Relaxed structures: amorphous Co67Zr17P16

A learned potential made each cell by melting and quenching, and DFT then relaxed it at 0 K.

A cell of the glass, with its volume free (Co66P16Zr17), relaxed in r2SCAN:
99
Lattice="10.8136 0 0 0 10.8136 0 0 0 10.8136" pbc="T T T"
Co 8.769 7.812 0.136
Co 10.669 1.678 0.461
Co 3.744 5.589 0.463
P 7.809 4.201 0.614
Co 6.874 6.199 0.594
P 2.851 10.451 0.786
Co 2.065 1.756 0.941
Co 5.678 3.705 0.914
P 8.079 9.715 1.03
Co 0.656 10.189 1.089
Zr 1.17 4.709 1.267
Co 6.178 8.604 1.268
Co 9.349 5.658 1.419
Co 0.174 7.49 1.466
Co 9.061 0.681 1.793
Zr 4.801 1.244 1.783
P 3.598 3.802 1.825
Co 3.782 8.961 2.259
P 2.309 7.144 2.43
Co 7.152 2.179 2.504
Zr 4.93 6.221 2.548
Co 7.166 4.675 2.65
Co 9.769 9.387 2.552
Zr 9.567 3.228 2.664
Zr 8.028 7.475 2.836
Co 6.953 10.47 2.753
Co 2.637 0.155 2.941
Co 0.378 0.858 2.876
Co 2.165 2.676 3.19
P 5.635 8.615 3.429
Co 1.26 9.052 3.358
Co 4.798 3.472 3.668
Co 2.685 5.103 3.674
Zr 0.141 6.576 3.859
Co 8.723 5.255 4.339
Co 4.576 10.294 4.255
P 3.807 1.554 4.425
Co 0.607 4.162 4.437
Co 6.113 1.177 4.519
Zr 8.768 0.688 4.566
P 6.153 4.947 4.611
P 10.159 9.026 4.635
P 0.239 2.077 4.726
Co 7.386 3.14 4.68
Zr 3.222 7.801 4.903
Co 7.104 9.409 4.929
Co 6.132 7.098 4.976
Zr 1.589 10.772 5.447
Co 8.772 7.47 5.522
Co 2.814 3.187 5.593
Co 9.388 3.363 5.683
Co 4.271 5.298 5.763
Co 1.842 5.538 5.86
Co 10.194 5.569 6.239
Co 0.717 7.991 6.175
Co 4.128 0.619 6.429
Co 4.932 9.148 6.356
Co 9.137 9.681 6.454
Co 6.731 0.069 6.628
Zr 5.38 2.892 6.6
Co 10.304 1.373 6.765
Co 0.725 3.453 6.872
Zr 7.502 5.33 6.864
P 5.218 6.912 6.946
Co 7.107 8.288 7.05
Co 8.008 2.405 7.309
Co 2.934 6.952 7.453
Co 2.635 9.508 7.505
Co 2.809 4.355 7.722
Co 0.178 10.226 7.821
Co 0.84 5.841 7.976
Co 8.547 0.32 8.107
Zr 2.369 1.71 8.203
Co 9.626 4.137 8.181
Zr 9.421 7.649 8.189
P 4.504 10.342 8.366
Co 5.991 1.112 8.573
Co 1.098 8.146 8.566
Co 4.71 8.162 8.618
Co 10.349 1.689 9.025
Zr 4.899 5.199 8.998
Co 6.901 6.967 8.997
Co 7.011 3.705 9.071
Co 0.887 3.617 9.373
Zr 6.914 9.562 9.471
P 2.261 5.289 9.686
Co 8.523 5.554 9.714
Co 1.439 10.519 9.721
P 5.236 2.569 9.909
Co 3.895 0.848 10.017
Co 10.802 6.179 10.146
Co 9.509 10.406 10.19
Co 3.271 3.325 10.4
P 10.782 8.616 10.365
Zr 7.856 1.707 10.593
Co 9.78 3.704 10.626
Co 4.478 9.432 10.621
P 5.114 7.297 10.663
Zr 2.461 7.806 10.693

A cell of the glass, with its volume free (Co68P16Zr17), relaxed in r2SCAN:
101
Lattice="10.8675 0 0 0 10.8675 0 0 0 10.8675" pbc="T T T"
Zr 10.011 5.447 0.138
Zr 3.853 5.281 0.181
Co 7.305 5.708 0.251
Co 3.835 0.605 0.667
Co 3.246 2.838 0.676
Co 10.195 2.93 0.776
Co 7.033 8.211 0.777
Co 9.364 9.012 0.795
Co 0.88 9.497 0.902
Co 5.858 4.074 1.032
Co 1.502 5.974 0.982
P 4.745 7.838 1.013
Co 3.195 9.42 1.296
Co 7.827 10.778 1.275
P 1.277 3.705 1.35
Co 5.667 9.99 1.422
Co 10.229 0.422 1.58
P 8.589 1.969 1.846
Co 8.678 6.984 1.932
Co 0.223 7.531 2.046
Zr 5.805 1.885 2.137
Co 5.909 6.285 2.161
Co 3.175 6.965 2.303
P 1.508 0.164 2.48
Co 10.785 4.998 2.621
Co 2.663 1.996 2.835
Zr 8.073 4.439 2.758
Co 2.642 4.411 2.859
P 4.818 4.402 2.879
Co 7.693 8.977 2.941
Co 4.075 0.089 3.099
Co 2.089 8.921 3.226
Zr 10.765 2.254 3.541
Zr 10.235 9.687 3.614
Co 8.257 0.762 3.652
Co 1.487 6.362 3.734
Zr 4.932 8.394 3.723
P 6.272 10.651 3.677
Co 7.198 6.911 4.006
Co 9.733 6.985 4.015
Co 4.298 2.874 4.391
Co 3.98 5.871 4.509
P 10.09 4.63 4.629
Co 6.164 4.7 4.696
Zr 2.312 0.035 5.099
Co 1.104 8.257 5.101
Co 8.3 3.424 5.246
Co 4.877 10.515 5.422
Zr 2.081 3.758 5.485
Zr 7.67 9.306 5.612
Zr 6.415 1.727 5.713
Co 9.18 1.215 5.766
Co 3.425 8.2 5.861
Co 0.195 6.034 5.981
P 2.3 6.362 5.958
Co 5.969 6.913 5.963
P 10.031 8.099 5.983
P 0.505 1.557 6.201
Zr 8.456 5.955 6.308
P 4.574 3.598 6.547
Co 10.599 10.191 6.482
Co 10.45 3.589 6.631
P 5.252 8.87 6.761
Co 3.831 1.506 6.899
Co 6.486 4.432 7.058
Co 3.457 10.045 7.49
Co 8.305 3.002 7.611
Co 8.548 10.422 7.707
Co 1.519 5.006 7.779
Zr 4.083 6.089 7.827
Zr 1.354 8.253 7.785
Co 5.891 10.805 7.767
Co 1.506 0.268 7.942
Co 1.522 2.582 8.021
Co 10.124 1.347 8.136
Co 9.437 8.308 8.095
Co 6.931 8.387 8.061
Co 5.713 2.375 8.3
P 6.692 6.281 8.274
Co 10.345 6.078 8.361
P 7.553 1.177 8.546
Co 3.521 3.502 8.77
Co 8.334 5.018 8.862
Co 10.312 3.502 8.996
Co 3.742 1.027 9.19
Co 10.578 10.012 9.266
Co 5.827 4.59 9.418
P 1.584 6.214 9.611
Zr 4.838 9.419 9.707
Co 2.163 9.886 9.806
Co 8.408 7.38 9.891
Co 7.667 9.722 9.871
Co 1.495 4.032 10.049
Co 5.647 7.001 10.043
Co 0.13 7.854 10.246
Co 6.207 0.74 10.32
Co 9.182 0.739 10.301
P 5.049 2.649 10.394
Zr 7.781 3.068 10.399
Co 2.908 7.702 10.468
Zr 1.166 1.347 10.613

A cell of the glass, with its volume free (Co66P16Zr17), relaxed in r2SCAN:
99
Lattice="10.8087 0 0 0 10.8087 0 0 0 10.8087" pbc="T T T"
P 2.953 3.574 0.101
P 9.518 6.888 0.071
Co 4.394 8.841 0.122
Co 4.62 2.042 0.318
Zr 7.557 8.693 0.346
Co 5.541 6.45 0.359
Zr 7.506 1.396 0.612
Co 0.61 0.548 0.747
Co 3.133 0.038 0.756
Co 0.872 3.029 0.884
Co 8.435 4.134 1.193
Zr 0.264 8.742 1.264
Zr 1.496 5.631 1.404
Co 5.429 10.693 1.635
Co 4.016 4.577 1.695
Co 7.365 6.224 1.717
Co 3.689 7.129 1.785
P 2.191 1.644 1.954
Co 9.864 6.071 1.987
Co 9.314 0.003 2.214
Co 5.821 8.189 2.298
P 3.733 9.307 2.362
Zr 6.265 3.562 2.562
P 10.554 3.952 2.592
P 7.237 9.947 2.626
Co 4.259 1.802 2.678
Co 8.837 2.598 2.867
Co 8.479 8.133 2.939
Co 0.224 1.711 2.983
Co 1.933 10.518 2.96
Co 2.032 3.633 3.126
Co 5.338 5.936 3.139
Co 7.013 1.122 3.385
Co 1.804 8.042 3.388
P 10.473 7.341 3.644
Co 2.941 5.915 3.688
Co 0.498 5.424 4.041
Co 10.496 9.446 3.952
Co 4.19 4.039 4.139
Zr 8.586 5.343 4.135
Co 4.047 8.024 4.212
Co 6.754 7.199 4.304
Co 9.196 0.876 4.563
Zr 4.939 10.453 4.574
P 0.545 0.455 4.713
Co 7.724 9.666 4.779
Zr 2.754 1.923 4.923
Co 7.817 2.866 5.034
Co 5.486 2.306 5.053
Co 6.231 4.585 5.301
Co 2.097 9.747 5.287
Zr 10.612 3.116 5.421
Co 9.031 7.737 5.386
P 7.195 0.831 5.64
Co 2.184 4.676 5.553
Zr 1.381 7.311 5.898
Co 6.191 8.468 6.043
Zr 4.506 6.372 6.064
Co 10.084 5.676 6.508
Co 4.265 3.821 6.562
Co 7.211 6.324 6.621
Zr 9.839 10.094 6.627
P 8.325 4.303 6.666
Co 3.953 8.904 6.676
Co 1.142 0.826 6.77
P 3.16 0.109 6.932
Co 4.671 1.634 7.206
Co 2.093 3.13 7.33
Co 6.307 10.564 7.347
P 9.946 7.658 7.44
Co 7.902 8.616 7.64
Co 1.46 9.33 7.743
Zr 8.299 1.878 7.788
Co 6.354 3.819 7.768
Co 2.743 5.352 7.831
P 0.199 2.196 8.086
Co 9.978 4.088 8.268
Co 5.13 5.591 8.561
Co 3.114 7.66 8.587
Zr 5.63 8.112 8.703
Co 4.035 3.473 8.92
Co 4.106 10.342 8.856
Co 10.744 0.188 9.019
Zr 7.947 5.938 9.073
Zr 0.733 6.553 9.118
Co 7.916 10.476 9.132
Co 5.965 1.731 9.156
Zr 2.334 1.345 9.425
Co 9.765 8.669 9.442
Co 1.36 4.01 9.458
Co 7.931 3.492 9.79
Co 1.801 9.534 10.005
Co 10.022 2.247 10.176
Co 3.457 5.662 10.223
P 5.809 10.545 10.2
Co 5.791 4.106 10.44
Co 10.155 4.707 10.57
P 2.475 7.627 10.802
P 9.509 10.581 10.751

A cell of the glass, with its volume free (Co68P16Zr17), relaxed in r2SCAN:
101
Lattice="10.8388 0 0 0 10.8388 0 0 0 10.8388" pbc="T T T"
Co 3.092 0.33 0.031
Co 10.648 1.793 0.176
Zr 4.103 2.842 0.404
Co 0.915 5.694 0.422
Co 0.714 8.045 0.396
Co 5.707 0.701 0.524
Co 6.841 3.502 0.593
Co 9.546 9.931 0.563
Co 8.336 1.603 0.719
Co 7.093 8.642 0.81
Co 1.395 3.496 0.954
Co 7.089 5.839 1.017
Co 0.994 10.213 1.019
Zr 9.389 4.233 1.143
Co 3.087 9.095 1.291
P 2.892 5.164 1.641
Co 1.72 1.429 1.693
Zr 4.975 7.123 1.718
P 10.526 6.597 1.966
P 5.362 9.842 1.964
Co 5.034 4.536 2.097
Co 2.004 7.166 2.313
Co 7.694 10.702 2.329
Co 3.77 0.528 2.38
Co 8.438 7.221 2.465
Co 10.281 0.511 2.613
Co 10.646 8.762 2.561
Zr 6.14 2.052 2.73
P 0.157 2.783 2.934
Co 0.81 4.92 2.912
Co 8.757 2.389 2.985
Co 3.015 3.313 3.045
Co 1.836 10.15 3.138
Co 6.69 8.572 3.285
Zr 7.095 5.078 3.48
Co 4.072 8.759 3.628
P 8.803 9.219 3.673
Co 5.502 10.833 4.013
Co 1.631 1.46 4.165
P 1.995 8.283 4.223
P 3.973 1.741 4.332
Zr 3.29 5.788 4.262
Co 5.277 3.652 4.544
Co 9.377 4.253 4.552
Zr 10.434 6.806 4.576
P 5.537 7.164 4.623
Co 7.967 0.326 4.755
P 7.635 2.705 4.914
Zr 0.071 10.1 5.059
Co 9.959 1.821 5.164
Co 7.682 6.864 5.155
Zr 0.966 3.859 5.289
Co 6.039 9.28 5.478
Zr 3.169 10.43 5.682
Co 3.381 3.307 5.867
Co 8.577 8.823 5.855
Co 4.04 7.766 6.094
Co 1.603 7.654 6.221
Co 5.09 5.305 6.323
Zr 5.673 1.723 6.469
Zr 7.83 4.641 6.736
Co 2.69 5.664 6.828
Co 10.765 5.686 6.853
P 10.381 8.141 6.955
P 7.28 10.342 7.023
Co 8.386 1.737 7.114
Co 10.029 3.449 7.285
Co 9.505 10.401 7.319
Zr 6.395 7.606 7.397
Zr 0.545 1.383 7.472
Co 5.09 10.036 7.505
P 3.079 2.064 7.614
Co 1.087 9.604 7.599
Co 1.664 3.897 7.827
P 3.148 8.678 7.836
Co 8.883 7.038 7.975
Co 4.115 3.877 8.327
Co 2.898 0.048 8.409
P 5.814 5.229 8.429
Co 3.977 6.662 8.578
P 9.616 5.115 8.778
Zr 1.089 6.726 8.805
Co 6.873 0.737 8.854
Co 4.654 1.357 9.078
Co 7.829 9.182 9.058
Co 6.346 3.048 9.168
Co 10.321 8.987 9.201
Co 9.312 0.563 9.413
Co 8.752 2.831 9.366
Co 7.62 5.077 9.635
Co 0.754 0.094 9.741
Co 2.068 2.196 9.694
Co 0.263 3.804 9.707
Co 2.609 4.734 9.909
Co 6.361 7.131 9.93
Co 2.225 9.054 9.859
Zr 4.891 9.356 9.977
Co 5.029 5.234 10.492
Zr 9.062 7.209 10.613
P 7.521 10.572 10.694
Co 3.025 6.935 10.812
